Relaxed point defects in RbAgCO3 (Ibca)

Each is one defect in a periodic cell, named by the atoms that it adds and removes. Nearby atoms may have rearranged, and its site needn't be the most stable one. Unless it was free, the lattice is the bulk crystal's, which may come from another functional.

O in place of one Rb atom (Ag16C16O49Rb15, charge -3), loosely relaxed in r2SCAN:
96
Lattice="-2.957 -3.021 10.5188 -11.8282 0 0 -5.9141 -12.0841 0" pbc="T T T"
Ag -16.137 -11.317 0.02
Ag -9.463 -8.681 0.023
Ag -10.266 -5.29 0.043
Ag -7.368 -0.799 0.035
Ag -10.643 -11.308 0.075
Ag -13.321 -9.797 0.075
Ag -4.414 -8.218 0.073
Ag -13.562 -6.722 0.1
Ag -4.483 -5.207 0.095
Ag -7.338 -3.871 0.066
Ag -13.332 -3.778 0.12
Ag -4.451 -2.188 0.086
Ag -2.082 -0.296 0.205
Ag -6.815 -9.867 0.433
O -12.387 -1.76 1.337
O -11.609 -8.3 1.597
O -8.735 -9.286 1.835
O -15.568 -11.5 2.011
O -9.926 -11.347 1.977
O -7.623 -11.279 2.04
O -14.169 -9.708 2.008
O -5.151 -8.309 2.038
O -6.743 -6.681 1.984
O -9.607 -5.402 2.016
O -10.423 -2.555 1.992
O -12.986 -6.591 2.088
O -3.931 -5.373 2.11
O -7.943 -3.838 2.058
O -2.29 -3.805 2.09
O -5.125 -2.349 2.071
O -6.759 -0.76 2.055
C -11.585 -1.999 2.299
C -8.786 -10.578 2.44
C -12.12 -7.524 2.458
C -14.861 -10.616 2.642
C -5.949 -7.476 2.64
C -8.813 -4.595 2.65
C -3.071 -4.609 2.723
C -5.921 -1.525 2.687
O -11.833 -1.808 3.539
Rb -2.783 -1.337 3.633
Rb -11.797 -10.48 3.7
O -11.869 -7.581 3.729
O -8.888 -10.484 3.784
Rb -8.93 -7.615 3.829
Rb -11.845 -4.635 3.784
O -14.802 -10.639 3.917
Rb -14.913 -7.657 3.905
O -5.944 -7.415 3.914
O -8.868 -4.562 3.932
Rb -5.928 -4.496 3.926
Rb -8.846 -1.453 3.901
O -3.024 -4.651 4.005
O -5.9 -1.492 3.967
Rb -17.731 -13.482 6.483
Rb -8.776 -10.559 6.516
O -11.816 -10.46 6.57
O -11.765 -4.43 6.591
O -14.808 -13.533 6.652
O -8.838 -13.54 6.709
O -17.706 -10.566 6.695
Rb -5.893 -7.589 6.727
O -14.765 -7.502 6.721
Rb -11.815 -7.514 6.659
O -8.853 -7.521 6.693
O -5.912 -4.581 6.709
Rb -8.83 -4.509 6.744
Rb -14.804 -10.535 6.752
Rb -14.792 -4.465 6.84
Rb -11.752 -13.55 6.88
C -14.851 -13.561 7.935
C -11.768 -10.483 7.852
C -11.753 -4.468 7.874
C -8.725 -13.523 7.996
C -17.739 -10.547 7.969
C -14.749 -7.518 8.007
C -8.863 -7.531 7.973
C -5.941 -4.565 7.996
O -19.685 -14.343 8.528
O -12.601 -11.245 8.489
O -10.895 -9.73 8.454
O -12.55 -5.304 8.467
O -10.945 -3.689 8.52
O -14.071 -14.392 8.558
O -15.657 -12.763 8.557
O -18.548 -11.348 8.594
O -16.956 -9.716 8.598
O -13.918 -8.329 8.594
O -8.049 -8.322 8.599
O -15.549 -6.733 8.649
O -9.691 -6.738 8.588
O -6.777 -5.367 8.596
O -5.152 -3.773 8.63
O -9.456 -12.73 8.698
Ag -10.234 -9.877 10.476
Ag -12.931 -5.356 10.503

O in place of one Rb atom (Ag16C16O49Rb15, charge -2, atomic moments summing to 0.9 μB), loosely relaxed in r2SCAN:
96
Lattice="-2.957 -3.021 10.5188 -11.8282 0 0 -5.9141 -12.0841 0" pbc="T T T"
Ag -16.145 -11.333 0.031
Ag -10.257 -5.316 0.026
Ag -7.386 -0.799 0.005
Ag -10.601 -11.288 0.079
Ag -13.353 -9.824 0.076
Ag -9.57 -8.597 0.131
Ag -4.386 -8.226 0.094
Ag -13.507 -6.755 0.095
Ag -4.469 -5.22 0.079
Ag -7.314 -3.868 0.055
Ag -13.361 -3.81 0.051
Ag -4.508 -2.225 0.097
Ag -2.107 -0.327 0.347
Ag -6.837 -9.802 0.432
O -12.175 -1.577 0.971
O -11.488 -8.31 1.671
O -8.563 -9.392 1.853
O -10.471 -2.597 1.939
O -15.605 -11.464 2.019
O -9.95 -11.293 2.005
O -14.165 -9.703 2.008
O -5.17 -8.335 2.039
O -6.747 -6.689 1.982
O -9.58 -5.411 1.999
O -7.93 -3.828 2.046
O -2.29 -3.717 2.013
O -6.784 -0.717 2.025
O -12.905 -6.601 2.066
O -3.895 -5.326 2.093
O -5.152 -2.309 2.081
C -11.593 -1.916 2.087
O -7.677 -11.469 2.18
C -8.774 -10.637 2.465
C -12.046 -7.513 2.486
C -14.88 -10.594 2.646
C -5.953 -7.483 2.64
C -8.796 -4.594 2.635
C -3.05 -4.526 2.678
C -5.969 -1.491 2.678
O -12.016 -1.694 3.256
Rb -11.829 -4.554 3.727
Rb -11.893 -10.469 3.759
O -8.894 -10.516 3.802
Rb -8.922 -7.586 3.83
O -11.836 -7.549 3.762
Rb -2.932 -1.419 3.792
O -14.823 -10.612 3.92
Rb -14.892 -7.601 3.868
O -5.938 -7.411 3.911
O -8.862 -4.556 3.916
Rb -5.919 -4.486 3.94
Rb -8.93 -1.457 3.872
O -2.991 -4.532 3.959
O -5.975 -1.458 3.958
Rb -17.738 -13.484 6.513
O -11.742 -4.384 6.549
Rb -8.802 -10.574 6.628
O -11.828 -10.504 6.621
O -14.813 -13.568 6.677
O -8.863 -13.561 6.739
O -17.726 -10.584 6.707
Rb -5.88 -7.598 6.732
O -14.742 -7.519 6.694
Rb -11.793 -7.524 6.662
O -8.837 -7.55 6.681
Rb -8.801 -4.531 6.728
Rb -14.811 -10.55 6.76
Rb -14.783 -4.492 6.847
O -5.868 -4.546 6.793
Rb -11.784 -13.553 6.907
C -11.723 -4.452 7.83
C -11.791 -10.5 7.905
C -14.845 -13.586 7.958
C -8.751 -13.575 8.026
C -17.743 -10.569 7.98
C -8.846 -7.554 7.962
C -14.736 -7.535 7.979
C -5.936 -4.555 8.076
O -12.5 -5.315 8.406
O -19.692 -14.379 8.545
O -10.906 -9.744 8.493
O -10.924 -3.671 8.489
O -14.045 -14.406 8.577
O -15.652 -12.792 8.584
O -18.545 -11.377 8.61
O -12.635 -11.237 8.553
O -16.953 -9.741 8.603
O -8.045 -8.361 8.589
O -13.91 -8.342 8.576
O -15.544 -6.748 8.614
O -9.658 -6.745 8.575
O -6.779 -5.377 8.639
O -9.51 -12.817 8.739
O -5.175 -3.762 8.751
Ag -12.879 -5.405 10.441
Ag -10.238 -9.85 10.49

O in place of one Ag atom (Ag15C16O49Rb16, charge +1), loosely relaxed in r2SCAN:
96
Lattice="-2.957 -3.021 10.5188 -11.8282 0 0 -5.9141 -12.0841 0" pbc="T T T"
Ag -10.371 -11.312 0.023
Ag -13.134 -9.878 0.046
Ag -4.412 -5.239 0.004
Ag -13.283 -3.894 0.011
Ag -7.392 -3.811 0.011
Ag -10.362 -2.222 0.028
Ag -1.543 -0.909 0.023
Ag -7.489 -0.795 0.075
O -15.144 -11.523 1.702
O -10.969 -8.367 1.944
O -5.019 -8.243 1.902
O -12.609 -6.777 1.939
O -6.714 -6.715 1.935
O -9.668 -11.466 1.987
O -8.14 -9.778 1.958
O -13.766 -9.749 1.978
O -9.657 -5.362 1.952
O -3.776 -5.38 1.968
O -13.961 -3.794 1.975
O -8.057 -3.735 1.974
O -11.032 -2.397 1.983
O -5.03 -2.396 1.968
O -0.848 -0.814 1.971
O -6.598 -0.739 1.969
C -14.586 -10.678 2.455
C -5.88 -7.5 2.539
C -8.875 -10.639 2.596
C -11.795 -7.575 2.564
C -8.861 -4.554 2.586
C -2.954 -4.584 2.593
C -11.841 -1.588 2.598
C -5.824 -1.568 2.585
Rb -5.782 -10.627 3.49
O -14.756 -10.641 3.739
Rb -8.846 -1.517 3.742
Rb -11.778 -10.612 3.813
Rb -14.736 -7.632 3.784
O -11.793 -7.579 3.843
Rb -8.842 -7.576 3.789
O -5.887 -7.566 3.813
Rb -11.813 -4.582 3.814
Rb -5.915 -4.554 3.802
O -8.808 -10.662 3.87
O -8.863 -4.567 3.864
O -2.964 -4.59 3.871
O -11.814 -1.551 3.878
O -5.825 -1.578 3.865
Rb -2.907 -1.578 3.858
Rb -11.913 -13.647 6.641
O -17.737 -10.556 6.605
Rb -14.786 -10.585 6.621
O -11.844 -10.569 6.627
O -14.807 -13.61 6.664
Rb -8.884 -10.488 6.667
O -14.785 -7.579 6.652
Rb -11.837 -7.524 6.728
O -8.861 -7.545 6.674
Rb -5.905 -7.536 6.676
Rb -14.818 -4.605 6.731
O -11.87 -4.488 6.686
Rb -8.912 -4.531 6.737
O -5.922 -4.532 6.653
Rb -17.713 -13.581 6.766
O -8.756 -13.768 6.91
C -14.774 -13.603 7.942
C -11.857 -10.555 7.904
C -17.735 -10.535 7.879
C -14.794 -7.589 7.931
C -5.93 -4.538 7.932
C -8.855 -7.539 7.951
C -11.869 -4.503 7.968
C -9.047 -13.376 8.065
O -10.034 -12.651 8.385
O -12.679 -11.352 8.522
O -6.755 -11.307 8.505
O -16.908 -9.767 8.513
O -11.054 -9.746 8.527
O -6.746 -5.346 8.541
O -13.966 -14.415 8.554
O -15.555 -12.778 8.575
O -13.986 -8.394 8.555
O -8.031 -8.343 8.564
O -15.611 -6.791 8.554
O -9.661 -6.74 8.578
O -12.688 -5.312 8.575
O -11.064 -3.711 8.604
O -5.124 -3.739 8.568
O -8.162 -13.815 9.031
O -8.414 -13.154 10.273
Ag -10.722 -12.807 10.432
Ag -13.307 -11.252 10.49
Ag -7.349 -11.182 10.463
Ag -16.257 -9.924 10.492
Ag -10.398 -9.824 10.5
Ag -13.304 -8.234 10.513
Ag -7.382 -5.264 10.512

O in place of one Ag atom (Ag15C16O49Rb16, charge -1), loosely relaxed in r2SCAN:
96
Lattice="-2.957 -3.021 10.5188 -11.8282 0 0 -5.9141 -12.0841 0" pbc="T T T"
Ag -10.302 -11.252 0.007
Ag -10.307 -8.223 0.006
Ag -10.358 -5.167 0.014
Ag -4.431 -5.222 0.006
Ag -13.301 -3.843 0.016
Ag -7.407 -3.806 0.014
Ag -10.403 -2.048 0.034
Ag -13.172 -9.844 0.056
Ag -7.538 -0.752 0.102
O -15.187 -11.48 1.804
O -5.117 -8.336 1.931
O -9.623 -11.375 1.982
O -13.787 -9.715 2.022
O -8.091 -9.689 1.977
O -10.962 -8.324 1.985
O -12.596 -6.731 1.963
O -6.728 -6.721 1.964
O -3.747 -5.362 1.972
O -9.664 -5.328 1.98
O -2.121 -3.762 1.996
O -8.05 -3.716 1.991
O -11.015 -2.377 2.015
O -5.034 -2.364 1.971
O -0.832 -0.807 2.023
O -6.594 -0.706 1.985
C -14.601 -10.632 2.53
C -8.834 -10.544 2.601
C -11.791 -7.533 2.595
C -5.915 -7.539 2.568
C -2.939 -4.565 2.606
C -8.86 -4.524 2.607
C -11.825 -1.575 2.643
C -5.825 -1.543 2.598
Rb -5.786 -10.624 3.605
O -14.739 -10.588 3.823
Rb -11.759 -10.579 3.806
Rb -14.772 -7.601 3.765
O -5.906 -7.554 3.849
Rb -8.847 -7.532 3.811
Rb -11.816 -4.547 3.827
Rb -5.901 -4.546 3.777
Rb -8.829 -1.488 3.768
Rb -2.919 -1.523 3.78
O -8.802 -10.575 3.883
O -11.805 -7.534 3.878
O -2.948 -4.573 3.887
O -8.858 -4.53 3.888
O -11.793 -1.554 3.929
O -5.831 -1.564 3.882
O -8.834 -13.575 6.597
O -17.729 -10.567 6.611
O -11.825 -10.551 6.633
O -14.8 -7.556 6.65
O -5.969 -4.544 6.605
O -14.808 -13.59 6.66
Rb -11.89 -13.6 6.688
Rb -14.787 -10.568 6.691
Rb -8.852 -10.499 6.689
Rb -5.931 -7.562 6.701
Rb -11.849 -7.521 6.741
O -8.89 -7.515 6.657
Rb -14.834 -4.552 6.731
O -11.87 -4.496 6.676
Rb -8.927 -4.502 6.748
Rb -17.752 -13.588 6.795
C -14.78 -13.58 7.943
C -9.01 -13.489 7.851
C -17.743 -10.566 7.893
C -11.834 -10.552 7.913
C -14.809 -7.557 7.932
C -8.887 -7.52 7.939
C -5.97 -4.539 7.889
C -11.878 -4.505 7.962
O -9.785 -12.658 8.405
O -18.563 -11.366 8.506
O -12.647 -11.354 8.529
O -16.938 -9.762 8.526
O -11.034 -9.742 8.542
O -15.629 -6.759 8.546
O -6.77 -5.357 8.509
O -5.183 -3.729 8.518
O -13.968 -14.391 8.554
O -8.299 -14.377 8.567
O -15.562 -12.762 8.576
O -14 -8.356 8.561
O -8.076 -8.327 8.555
O -9.698 -6.721 8.563
O -12.691 -5.313 8.572
O -11.076 -3.71 8.596
O -8.518 -14.367 10.01
Ag -10.345 -12.912 10.512
Ag -7.408 -11.34 10.479
Ag -16.261 -9.898 10.51
Ag -10.359 -9.885 10.512
Ag -7.344 -5.22 10.513
Ag -4.453 -3.881 10.516

O in place of one Ag atom (Ag15C16O49Rb16, charge -3), loosely relaxed in r2SCAN:
96
Lattice="-2.957 -3.021 10.5188 -11.8282 0 0 -5.9141 -12.0841 0" pbc="T T T"
Ag -7.453 -6.829 0
Ag -13.299 -9.873 0.135
Ag -10.276 -0.698 0.209
Ag -16.314 -9.73 0.295
O -11.15 -2.123 1.671
O -5.202 -8.367 1.881
O -9.716 -5.31 1.924
O -3.767 -5.317 1.937
O -8.093 -3.708 1.874
O -5.076 -2.326 1.946
O -9.689 -11.362 1.994
O -8.059 -9.766 1.993
O -10.988 -8.324 2.011
O -12.617 -6.727 1.981
O -6.786 -6.737 1.958
O -2.156 -3.706 1.962
O -6.666 -0.691 1.955
O -1.017 -0.643 1.985
O -13.81 -9.668 2.243
O -15.441 -11.253 2.338
C -5.952 -7.573 2.534
C -8.886 -4.501 2.512
C -11.934 -1.457 2.458
C -8.855 -10.581 2.611
C -11.808 -7.52 2.616
C -2.971 -4.51 2.571
C -5.895 -1.523 2.564
C -14.635 -10.451 2.899
Rb -5.935 -4.542 3.709
O -11.845 -1.569 3.736
Rb -8.927 -1.492 3.725
Rb -11.746 -10.586 3.85
Rb -5.863 -10.592 3.843
Rb -14.808 -7.492 3.765
Rb -8.862 -7.548 3.761
O -5.908 -7.54 3.826
Rb -11.836 -4.466 3.776
O -8.864 -4.5 3.797
Rb -2.957 -1.521 3.845
O -8.829 -10.602 3.896
O -11.804 -7.492 3.896
O -2.989 -4.512 3.855
O -5.92 -1.566 3.852
O -14.605 -10.361 4.197
O -8.82 -7.652 6.555
O -14.79 -7.523 6.622
O -11.889 -4.687 6.59
Rb -8.852 -4.581 6.573
O -5.957 -4.63 6.564
O -14.858 -13.645 6.665
Rb -11.936 -13.637 6.656
O -8.977 -13.592 6.674
O -17.75 -10.558 6.733
O -11.79 -10.635 6.653
Rb -11.839 -7.633 6.695
Rb -5.881 -7.597 6.672
Rb -8.805 -10.657 6.83
Rb -14.747 -4.553 6.805
Rb -14.802 -10.596 6.858
Rb -17.886 -13.681 7.268
C -8.833 -7.607 7.841
C -6.007 -4.607 7.85
C -14.757 -13.613 7.949
C -11.82 -10.605 7.932
C -14.793 -7.53 7.903
C -11.7 -4.764 7.884
C -9.187 -13.661 7.958
C -17.731 -10.491 8.03
O -9.653 -6.798 8.42
O -10.737 -4.037 8.367
O -13.946 -14.466 8.518
O -9.954 -12.714 8.471
O -11.043 -9.763 8.546
O -16.838 -9.649 8.539
O -8.02 -8.382 8.491
O -13.987 -8.341 8.516
O -15.603 -6.733 8.529
O -6.809 -5.436 8.453
O -5.266 -3.764 8.481
O -15.42 -12.743 8.624
O -12.637 -11.395 8.554
O -12.426 -5.53 8.605
O -2.793 -2.495 8.671
O -18.511 -11.162 8.76
O -18.001 -14.214 9.93
Ag -10.496 -6.741 10.351
Ag -7.514 -5.237 10.429
Ag -13.32 -14.308 10.516
Ag -10.463 -12.858 10.487
Ag -13.374 -11.281 10.513
Ag -16.2 -9.861 10.505
Ag -7.349 -8.257 10.458
Ag -13.325 -8.199 10.476
Ag -16.274 -6.837 10.503
Ag -4.516 -3.755 10.459
Ag -10.351 -3.75 10.453

O in place of one Ag atom (Ag15C16O49Rb16, charge -2, atomic moments summing to 0.9 μB), relaxed in r2SCAN:
96
Lattice="-2.957 -3.021 10.5188 -11.8282 0 0 -5.9141 -12.0841 0" pbc="T T T"
Ag -10.334 -11.289 0.005
Ag -7.521 -9.86 0.012
Ag -10.395 -8.251 0.001
Ag -7.471 -6.863 0.013
Ag -13.249 -9.909 0.067
Ag -10.172 -0.491 0.066
Ag -16.344 -9.409 0.195
O -11.047 -2.011 1.57
O -3.76 -5.353 1.94
O -9.729 -5.322 1.94
O -8.064 -3.762 1.922
O -9.719 -11.391 2.011
O -8.11 -9.775 2.018
O -11.035 -8.361 1.993
O -5.233 -8.395 1.955
O -6.816 -6.758 1.972
O -12.648 -6.749 1.971
O -2.143 -3.747 1.966
O -5.033 -2.331 1.97
O -6.662 -0.736 1.957
O -0.988 -0.646 1.956
O -13.902 -9.807 2.091
O -15.517 -11.42 2.18
C -11.862 -1.442 2.388
C -8.887 -4.542 2.546
C -8.897 -10.602 2.634
C -11.847 -7.55 2.604
C -5.993 -7.576 2.578
C -2.957 -4.553 2.575
C -5.861 -1.537 2.582
C -14.726 -10.598 2.741
Rb -14.838 -7.575 3.74
Rb -5.918 -4.555 3.744
O -11.779 -1.612 3.663
Rb -8.898 -1.55 3.732
Rb -11.809 -10.596 3.838
Rb -5.898 -10.616 3.807
Rb -8.902 -7.575 3.794
Rb -11.842 -4.501 3.806
O -8.88 -4.543 3.828
O -8.873 -10.627 3.917
O -11.851 -7.538 3.885
O -5.958 -7.524 3.865
O -2.966 -4.563 3.858
O -5.883 -1.555 3.866
Rb -2.905 -1.552 3.863
O -14.709 -10.494 4.033
O -11.815 -10.593 6.65
O -8.887 -7.618 6.601
O -14.803 -7.543 6.619
Rb -8.853 -4.585 6.599
O -5.969 -4.615 6.579
O -14.805 -13.628 6.658
Rb -11.87 -13.623 6.675
O -17.734 -10.545 6.689
Rb -5.919 -7.589 6.682
Rb -11.856 -7.541 6.744
O -11.88 -4.614 6.691
O -8.901 -13.656 6.754
Rb -8.828 -10.663 6.839
Rb -14.786 -10.592 6.761
Rb -14.769 -4.572 6.804
Rb -17.828 -13.592 7.093
C -14.731 -13.604 7.94
C -11.837 -10.58 7.93
C -8.876 -7.592 7.883
C -14.81 -7.543 7.901
C -6.008 -4.598 7.863
C -9.11 -13.721 8.034
C -17.712 -10.476 7.985
C -11.73 -4.576 7.982
O -10.717 -3.88 8.425
O -13.924 -14.44 8.528
O -9.868 -12.765 8.544
O -12.647 -11.383 8.548
O -16.798 -9.67 8.503
O -8.059 -8.375 8.515
O -13.981 -8.329 8.52
O -15.63 -6.753 8.521
O -9.688 -6.785 8.491
O -6.803 -5.428 8.474
O -5.26 -3.759 8.495
O -15.435 -12.74 8.598
O -11.052 -9.753 8.554
O -6.692 -11.124 8.709
O -2.731 -2.574 8.749
O -12.536 -5.182 8.772
O -18.032 -13.895 9.841
Ag -16.183 -9.85 10.482
Ag -7.363 -8.264 10.476
Ag -13.343 -8.214 10.494
Ag -16.296 -6.856 10.498
Ag -10.372 -6.858 10.459
Ag -7.416 -5.258 10.475
Ag -10.186 -3.839 10.452
Ag -4.579 -3.781 10.48

O in place of one C atom (Ag16C15O49Rb16, charge -2), loosely relaxed in r2SCAN:
96
Lattice="-2.957 -3.021 10.5188 -11.8282 0 0 -5.9141 -12.0841 0" pbc="T T T"
Ag -7.558 -3.749 0.002
Ag -10.35 -8.262 0.077
Ag -12.901 -6.672 0.211
O -15.555 -11.367 1.91
O -5.076 -8.316 1.859
O -6.739 -6.757 1.935
O -3.764 -5.257 1.948
O -10.998 -2.31 1.915
O -5.109 -2.335 1.936
O -6.729 -0.726 1.944
O -0.791 -0.705 1.912
O -9.703 -11.392 1.963
O -8.089 -9.778 1.954
O -13.951 -9.748 1.985
O -9.657 -5.369 1.993
O -8.089 -3.715 2.018
O -2.138 -3.653 1.977
O -10.836 -8.473 2.11
O -12.472 -6.904 2.2
C -5.885 -7.543 2.517
C -11.82 -1.519 2.534
C -14.778 -10.56 2.573
C -8.902 -10.575 2.582
C -8.871 -4.555 2.626
C -2.956 -4.478 2.573
C -5.922 -1.539 2.558
C -11.646 -7.708 2.776
Rb -5.916 -10.577 3.702
Rb -5.879 -4.568 3.748
O -5.842 -7.561 3.801
Rb -14.765 -7.535 3.782
Rb -11.831 -4.545 3.751
O -5.931 -1.553 3.841
O -11.833 -1.532 3.814
Rb -8.896 -1.49 3.796
Rb -2.945 -1.495 3.771
Rb -11.868 -10.662 3.851
O -14.821 -10.575 3.853
O -8.902 -10.57 3.86
Rb -8.736 -7.579 3.922
O -8.866 -4.572 3.909
O -2.944 -4.487 3.867
O -11.632 -7.749 4.054
O -6.195 -10.766 6.353
O -14.808 -13.646 6.641
O -8.974 -13.613 6.602
O -14.806 -7.449 6.641
O -5.915 -4.593 6.606
Rb -14.769 -4.458 6.632
O -11.759 -4.478 6.582
Rb -17.762 -13.575 6.678
Rb -11.905 -13.604 6.692
O -12.024 -10.604 6.651
Rb -11.794 -7.541 6.745
Rb -8.838 -4.575 6.736
Rb -8.954 -10.512 6.789
O -8.824 -7.548 6.832
Rb -5.936 -7.76 6.884
Rb -15.181 -10.443 7.093
O -18.025 -10.625 7.78
C -14.805 -13.646 7.922
C -8.977 -13.616 7.882
C -11.996 -10.598 7.929
C -14.658 -7.338 7.917
C -5.902 -4.58 7.886
C -11.786 -4.46 7.864
C -9.018 -7.533 8.106
O -7.03 -11.735 8.398
O -13.987 -14.454 8.537
O -19.999 -14.419 8.51
O -15.608 -12.851 8.549
O -9.823 -12.842 8.497
O -11.186 -9.785 8.536
O -13.825 -8.154 8.499
O -6.668 -5.413 8.528
O -12.608 -5.249 8.474
O -5.139 -3.724 8.495
O -10.993 -3.644 8.494
O -12.779 -11.413 8.574
O -9.81 -6.588 8.572
O -15.275 -6.399 8.553
O -8.513 -8.408 8.889
O -16.614 -8.866 9.085
Ag -6.635 -8.58 10.23
Ag -7.545 -11.327 10.336
Ag -19.21 -14.248 10.448
Ag -13.331 -5.193 10.435
Ag -13.318 -14.315 10.506
Ag -10.422 -12.923 10.486
Ag -16.294 -12.823 10.51
Ag -10.387 -9.881 10.473
Ag -13.255 -8.195 10.511
Ag -16.218 -6.819 10.466
Ag -7.314 -5.292 10.51
Ag -4.431 -3.875 10.458
Ag -10.348 -3.795 10.478

O in place of one C atom (Ag16C15O49Rb16, charge -1, atomic moments summing to 0.9 μB), loosely relaxed in r2SCAN:
96
Lattice="-2.957 -3.021 10.5188 -11.8282 0 0 -5.9141 -12.0841 0" pbc="T T T"
Ag -10.324 -8.27 0.073
Ag -12.925 -6.721 0.11
O -15.579 -11.363 1.93
O -5.102 -8.329 1.879
O -6.743 -6.75 1.946
O -3.736 -5.239 1.884
O -11.001 -2.306 1.945
O -5.109 -2.315 1.942
O -0.789 -0.695 1.931
O -9.703 -11.38 1.97
O -8.088 -9.769 1.962
O -13.971 -9.747 1.975
O -9.655 -5.364 1.996
O -13.901 -3.686 1.962
O -8.089 -3.709 2.01
O -6.726 -0.706 1.954
O -10.85 -8.449 2.095
O -12.456 -6.834 2.107
C -5.901 -7.54 2.535
C -2.929 -4.487 2.543
C -14.793 -10.552 2.578
C -8.899 -10.569 2.588
C -8.866 -4.548 2.626
C -11.818 -1.505 2.56
C -5.917 -1.517 2.569
C -11.663 -7.651 2.718
Rb -5.925 -10.561 3.708
Rb -14.757 -7.516 3.744
Rb -5.872 -4.552 3.742
Rb -11.874 -10.629 3.834
O -5.853 -7.552 3.819
Rb -11.816 -4.54 3.785
O -2.944 -4.493 3.833
O -11.83 -1.506 3.84
Rb -8.878 -1.499 3.803
Rb -2.95 -1.51 3.765
O -14.828 -10.555 3.858
O -8.892 -10.57 3.868
Rb -8.75 -7.56 3.921
O -8.855 -4.563 3.907
O -5.919 -1.528 3.851
O -11.686 -7.673 3.997
O -17.951 -10.724 6.46
O -14.811 -13.634 6.643
O -8.942 -13.596 6.615
O -14.782 -7.489 6.635
O -5.905 -4.567 6.627
O -11.791 -4.527 6.611
Rb -17.752 -13.64 6.683
Rb -11.898 -13.609 6.703
O -12.014 -10.6 6.655
Rb -9.072 -10.551 6.722
Rb -14.778 -4.486 6.663
Rb -11.807 -7.553 6.758
O -8.793 -7.617 6.846
Rb -5.892 -7.62 6.837
Rb -8.848 -4.596 6.758
Rb -15.058 -10.497 6.952
O -6.476 -10.437 7.748
C -14.816 -13.634 7.923
C -8.939 -13.594 7.894
C -11.987 -10.6 7.935
C -14.705 -7.424 7.916
C -5.891 -4.551 7.906
C -11.817 -4.506 7.893
C -8.99 -7.589 8.12
O -6.924 -11.637 8.412
O -19.945 -14.384 8.52
O -14.002 -14.438 8.545
O -15.631 -12.84 8.542
O -9.773 -12.812 8.515
O -11.177 -9.787 8.542
O -13.875 -8.219 8.52
O -15.421 -6.54 8.54
O -12.647 -5.287 8.507
O -11.02 -3.691 8.518
O -5.111 -3.706 8.511
O -12.768 -11.418 8.574
O -9.791 -6.646 8.572
O -6.662 -5.377 8.55
O -16.709 -9.179 8.913
O -8.48 -8.447 8.922
Ag -6.537 -8.553 10.2
Ag -7.562 -11.311 10.368
Ag -19.225 -14.261 10.477
Ag -13.337 -14.305 10.514
Ag -16.285 -12.861 10.51
Ag -10.414 -12.904 10.493
Ag -10.4 -9.873 10.487
Ag -13.253 -8.21 10.516
Ag -16.119 -6.795 10.51
Ag -10.491 -6.777 10.514
Ag -13.307 -5.204 10.478
Ag -7.342 -5.244 10.51
Ag -10.353 -3.818 10.491
Ag -4.418 -3.839 10.473

Rb in place of one O atom (Ag16C16O47Rb17, charge +1), loosely relaxed in r2SCAN:
96
Lattice="-2.957 -3.021 10.5188 -11.8282 0 0 -5.9141 -12.0841 0" pbc="T T T"
Ag -7.028 -10.042 0.074
Ag -4.8 -5.036 0.108
Ag -13.512 -3.699 0.068
Ag -9.298 -8.588 0.361
Ag -14.401 -6.555 0.43
O -9.586 -5.3 1.685
O -11.087 -8.376 1.808
O -15.661 -11.378 1.935
O -9.667 -11.376 1.939
O -14.06 -9.76 1.874
O -12.668 -6.748 1.874
O -8.006 -3.676 1.858
O -5.081 -2.309 1.942
O -11.039 -2.232 1.877
O -6.693 -0.696 1.892
O -8.039 -9.77 1.969
O -5.108 -8.367 1.965
O -6.69 -6.723 1.956
O -3.846 -5.348 2.04
O -0.847 -0.646 1.951
O -2.261 -3.708 2.063
C -8.837 -4.523 2.403
C -14.845 -10.559 2.526
C -11.858 -7.571 2.475
C -11.835 -1.452 2.54
C -5.9 -1.496 2.544
C -8.859 -10.598 2.584
C -5.897 -7.539 2.589
C -3.035 -4.536 2.685
Rb -11.839 -10.55 3.722
Rb -8.897 -7.511 3.749
O -8.895 -4.573 3.681
Rb -11.8 -4.532 3.655
Rb -8.866 -1.533 3.707
Rb -5.934 -10.559 3.835
O -14.819 -10.543 3.805
Rb -14.759 -7.584 3.84
O -11.826 -7.58 3.766
Rb -5.975 -4.495 3.818
O -11.811 -1.476 3.817
O -5.924 -1.483 3.822
Rb -2.959 -1.508 3.801
O -8.853 -10.609 3.855
O -5.893 -7.532 3.866
O -3.017 -4.584 3.956
Rb -14.771 -10.719 6.479
O -11.725 -4.481 6.549
Rb -17.69 -13.577 6.629
O -14.716 -13.61 6.602
O -8.806 -13.611 6.604
Rb -11.748 -7.494 6.633
O -8.793 -7.528 6.583
O -5.842 -4.55 6.636
Rb -8.779 -4.528 6.575
Rb -11.741 -13.575 6.722
O -17.674 -10.573 6.715
Rb -8.858 -10.554 6.664
O -11.856 -10.541 6.667
Rb -5.818 -7.586 6.817
Rb -14.716 -4.568 6.784
O -14.37 -8.052 7.471
C -11.692 -4.459 7.828
C -14.74 -13.642 7.879
C -8.76 -13.611 7.88
C -11.733 -10.548 7.943
C -8.864 -7.498 7.861
C -5.874 -4.524 7.913
C -17.836 -10.59 7.988
O -9.685 -6.658 8.422
O -10.847 -3.669 8.426
O -19.759 -14.423 8.472
O -13.928 -14.438 8.503
O -15.569 -12.856 8.511
O -9.54 -12.814 8.544
O -6.846 -11.449 8.496
O -10.914 -9.693 8.491
O -6.695 -5.321 8.532
O -12.498 -5.23 8.49
O -5.082 -3.705 8.539
O -8.118 -8.301 8.555
C -14.575 -7.5 8.589
O -12.424 -11.385 8.654
O -17.171 -9.768 8.733
O -15.597 -6.682 8.679
Rb -14.751 -10.468 9.708
Ag -13.382 -7.773 10.322
Ag -16.42 -13.113 10.42
Ag -7.597 -11.356 10.446
Ag -10.402 -6.773 10.376
Ag -10.233 -3.869 10.412
Ag -19.153 -14.297 10.451
Ag -13.296 -14.331 10.481
Ag -10.186 -9.765 10.451
Ag -7.371 -5.18 10.494
Ag -13.197 -5.019 10.463
Ag -4.444 -3.831 10.505
